Relaxed surfaces of MgPt3O4 (Cmmm)

Miller indices refer to the conventional cell with roughly a = 6.1 Å, b = 6.2 Å, c = 5.3 Å. A slab's termination, or an adsorbate's site, needn't be the most stable one. Unless it was free, the lattice is the bulk crystal's, which may come from another functional.

A (021) slab (4 Mg, 16 O and 12 Pt atoms), relaxed in r2SCAN:
32
Lattice="6.1943 0 0 -3.0972 6.1154 0 0 0 23.7129" pbc="T T F"
O 0 5.097 7.217
O 3.097 5.118 7.236
Pt 1.553 0.125 7.837
Pt 4.641 0.125 7.837
Mg 0 3.301 7.913
Pt 3.097 3.288 7.913
O 0 1.347 8.456
O 3.097 1.295 8.498
O 0 3.514 9.889
O 3.097 3.486 9.942
Mg 3.097 1.541 10.49
Pt 0 1.596 10.49
Pt -1.552 4.653 10.543
Pt 1.552 4.653 10.543
O 0 5.786 11.206
O 3.097 5.804 11.198
O 0 1.911 12.507
O 3.097 1.893 12.515
Mg 0 0.041 13.223
Pt 1.552 3.044 13.169
Pt 4.643 3.044 13.169
Pt 0 6.101 13.223
O 0 4.183 13.824
O 3.097 4.211 13.771
O 0 0.286 15.215
O 3.097 0.235 15.257
Mg 0 4.396 15.8
Pt 3.097 4.409 15.8
Pt 1.544 1.456 15.876
Pt 4.65 1.456 15.876
O 0 2.6 16.496
O 3.097 2.579 16.477

A (201) slab (4 Mg, 16 O and 12 Pt atoms), relaxed in r2SCAN:
32
Lattice="6.2199 0 0 3.11 6.1089 0 0 0 23.6495" pbc="T T F"
O 4.698 5.033 7.21
O 7.742 5.033 7.21
Pt 4.688 3.18 7.804
Pt 7.752 3.18 7.804
Mg 3.11 6.09 7.847
Pt 3.11 0.025 7.873
O 1.531 1.195 8.48
O 4.689 1.195 8.48
O 4.663 3.42 9.893
O 7.777 3.42 9.893
Mg 6.22 4.698 10.264
Pt 1.546 1.505 10.487
Pt 4.674 1.505 10.487
Pt 3.11 4.544 10.508
O 4.664 5.686 11.134
O 7.776 5.686 11.134
O 1.554 1.821 12.515
O 4.666 1.821 12.515
Pt 6.22 2.963 13.141
Pt 4.656 6.002 13.162
Pt 7.784 6.002 13.162
Mg 3.11 2.81 13.386
O 4.667 4.087 13.757
O 7.773 4.087 13.757
O 1.531 0.203 15.17
O 4.689 0.203 15.17
Pt 3.11 1.373 15.777
Mg 6.22 1.417 15.802
Pt 4.642 4.327 15.846
Pt 7.798 4.327 15.846
O 1.588 2.474 16.439
O 4.632 2.474 16.439

A (011) slab (6 Mg, 24 O and 18 Pt atoms), relaxed in r2SCAN:
48
Lattice="6.1943 0 0 0 8.1495 0 0 0 26.3766" pbc="T T F"
Pt 4.382 2.842 7.951
Pt 2.862 4.894 7.993
O 2.453 2.983 8.083
O 3.224 6.774 8.07
O 0.003 2.348 8.209
Mg 0.266 4.477 8.335
O 0.019 6.432 8.299
Pt 1.601 7.303 9.179
Pt 4.711 7.379 9.226
Mg 2.84 2.259 10.044
O 3.114 0.219 10.125
O 0.1 0.094 10.215
Pt 0.076 2.147 10.202
O 0.073 4.173 10.35
O 3.146 4.135 10.545
Pt 1.613 5.085 11.337
Pt 4.696 5.093 11.298
Pt 3.122 8.111 12.146
O 0.062 1.941 12.247
O 3.115 1.977 12.169
O 0.048 6.079 12.218
O 3.161 6.074 12.226
Mg 0.242 8.072 12.175
Pt 1.59 2.893 13.208
Pt 4.687 2.883 13.168
O 3.159 3.835 14.129
O 0.018 3.798 14.208
Pt 0.024 5.814 14.231
Mg 3.339 5.853 14.201
O 3.145 7.847 14.158
O 0.064 7.851 14.151
Pt 4.71 0.69 15.04
Pt 1.599 0.683 15.078
O 0.049 1.641 15.831
O 3.17 1.603 16.027
Pt 3.173 3.629 16.174
O 3.197 5.682 16.161
Mg 5.937 3.517 16.333
O 0.017 5.557 16.252
Pt 1.614 6.546 17.151
Pt 4.699 6.622 17.198
Mg 3.363 1.298 18.041
O 3.116 7.493 18.077
O 3.1 3.428 18.167
O 5.55 2.793 18.294
O 0.127 7.151 18.306
Pt 5.959 0.882 18.383
Pt 1.285 2.934 18.426

A (100) slab (8 Mg, 32 O and 24 Pt atoms), relaxed in r2SCAN with the first 32 atoms held:
64
Lattice="8.1495 0 0 1.345 8.0377 0 0 0 25.1601" pbc="T T F"
Pt 5.262 1.005 10.257
Pt 7.635 3.014 10.257
Pt 1.859 5.024 10.257
Pt 4.233 7.033 10.257
Pt 0 0 11.806
O 2.031 0.013 11.806
O 0.348 2.001 11.806
Mg 2.374 2.009 11.806
O 4.399 2.018 11.806
O 2.716 4.006 11.806
Pt 4.747 4.019 11.806
O 6.778 4.032 11.806
O 5.095 6.02 11.806
Mg 7.121 6.028 11.806
O 9.146 6.036 11.806
O 7.463 8.025 11.806
Pt 5.262 1.005 13.354
Pt 7.635 3.014 13.354
Pt 1.859 5.024 13.354
Pt 4.233 7.033 13.354
Mg 0 0 14.903
O 2.025 0.008 14.903
O 0.342 1.996 14.903
Pt 2.374 2.009 14.903
O 4.405 2.022 14.903
O 2.722 4.011 14.903
Mg 4.747 4.019 14.903
O 6.773 4.027 14.903
O 5.09 6.015 14.903
Pt 7.121 6.028 14.903
O 9.152 6.041 14.903
O 7.469 8.03 14.903
Pt 7.607 3.694 6.992
Pt 1.921 4.324 7.028
Pt 3.795 5.963 7.057
Pt 5.97 1.866 7.225
Mg 4.771 3.978 8.496
O 6.118 0.03 8.747
O 4.438 2.011 8.738
O 5.044 5.99 8.739
O 2.675 3.922 8.819
O 6.853 4.121 8.794
Pt 7.108 6.117 8.812
Mg 1.359 8.034 8.768
O 3.372 8.026 8.789
Pt 2.385 1.92 8.853
O 9.082 6.137 8.937
O 0.415 1.903 8.957
Pt 5.264 1.007 16.497
Pt 7.633 3.012 16.497
Pt 1.862 5.026 16.497
Pt 4.231 7.031 16.497
Pt 0 0 17.784
O 1.977 0.054 17.836
O 0.379 1.942 17.837
O 4.368 2.078 17.836
O 2.77 3.966 17.837
Pt 4.747 4.019 17.784
O 6.725 4.072 17.837
O 5.127 5.96 17.836
O 9.116 6.096 17.837
O 7.517 7.984 17.836
Mg 2.373 2.01 17.899
Mg 7.121 6.028 17.898
